Relaxed structures: GaGeTe on PdS2

In the stack, the two sheets are strained by up to about 3% to share a cell.

The stack (Ga24Ge24Pd12S24Te24), relaxed in r2SCAN+rVV10:
108
Lattice="12.1432 0 0 4.325 14.3976 0 0 0 26.9711" pbc="T T F"
S 5.32 0.286 6.949
S 10.094 2.686 6.948
S 9.512 11.574 6.947
S 2.576 1.962 6.972
S 7.35 4.372 6.97
S 2.722 5.077 6.967
S 12.119 6.765 6.977
S 7.493 7.476 6.968
S 4.746 9.161 6.985
S 12.257 9.877 6.96
S 4.887 12.281 6.971
S 14.282 13.967 6.975
Pd 8.459 1.204 7.646
Pd 11.697 11.996 7.644
Pd 4.763 2.397 7.653
Pd 1.084 3.596 7.656
Pd 9.537 4.799 7.662
Pd 5.853 5.998 7.661
Pd 2.163 7.193 7.655
Pd 10.622 8.397 7.661
Pd 6.932 9.595 7.655
Pd 3.25 10.797 7.653
Pd 8.016 13.198 7.66
Pd 4.323 14.395 7.669
S 2.192 0.44 8.336
S 11.569 2.121 8.327
S 6.951 2.838 8.312
S 4.205 4.518 8.336
S 11.734 5.228 8.319
S 8.972 6.92 8.349
S 4.35 7.627 8.329
S 13.755 9.314 8.313
S 9.128 10.045 8.297
S 6.374 11.71 8.335
S 13.88 12.423 8.306
S 11.14 14.127 8.306
Te 4.415 2.549 11.802
Te 8.475 2.553 11.81
Te 12.526 2.56 11.821
Te 2.454 6.158 11.794
Te 6.51 6.154 11.793
Te 10.55 6.163 11.816
Te 8.591 9.746 11.839
Te 4.552 9.76 11.795
Te 12.63 9.765 11.825
Te 10.688 13.34 11.837
Te 6.649 13.354 11.82
Te 14.755 13.367 11.82
Ga 6.45 3.774 13.047
Ga 4.494 7.374 13.044
Ga 0.314 0.18 13.063
Ga 4.348 0.179 13.062
Ga 8.406 0.175 13.058
Ga 2.402 3.779 13.057
Ga 10.503 3.779 13.055
Ga 8.54 7.372 13.062
Ga 12.586 7.375 13.056
Ga 6.581 10.978 13.059
Ga 10.627 10.974 13.073
Ga 14.684 10.974 13.052
Ge 0.314 0.17 15.495
Ge 4.363 0.165 15.495
Ge 8.412 0.161 15.493
Ge 2.411 3.766 15.493
Ge 6.458 3.76 15.489
Ge 10.502 3.769 15.493
Ge 4.504 7.36 15.488
Ge 8.544 7.366 15.494
Ge 12.597 7.364 15.492
Ge 6.59 10.968 15.494
Ge 10.64 10.961 15.498
Ge 14.692 10.96 15.491
Ge 2.354 1.379 16.281
Ge 6.401 1.376 16.279
Ge 10.445 1.383 16.279
Ge 4.447 4.976 16.279
Ge 8.49 4.982 16.28
Ge 12.543 4.978 16.28
Ge 6.535 8.582 16.28
Ge 10.587 8.577 16.28
Ge 14.635 8.575 16.278
Ge 4.581 12.182 16.28
Ge 8.632 12.176 16.281
Ge 12.679 12.174 16.279
Ga 2.368 1.357 18.714
Ga 6.399 1.362 18.712
Ga 10.455 1.361 18.713
Ga 4.445 4.961 18.712
Ga 8.501 4.959 18.713
Ga 12.556 4.956 18.713
Ga 6.545 8.559 18.713
Ga 10.601 8.554 18.713
Ga 14.634 8.56 18.712
Ga 4.591 12.159 18.713
Ga 8.646 12.155 18.713
Ga 12.679 12.16 18.712
Te 4.393 2.584 19.956
Te 8.439 2.58 19.951
Te 12.491 2.579 19.951
Te 2.438 6.183 19.955
Te 6.485 6.18 19.951
Te 10.537 6.177 19.951
Te 4.529 9.779 19.951
Te 8.582 9.777 19.95
Te 12.626 9.782 19.955
Te 6.627 13.378 19.951
Te 10.672 13.381 19.955
Te 14.718 13.379 19.951
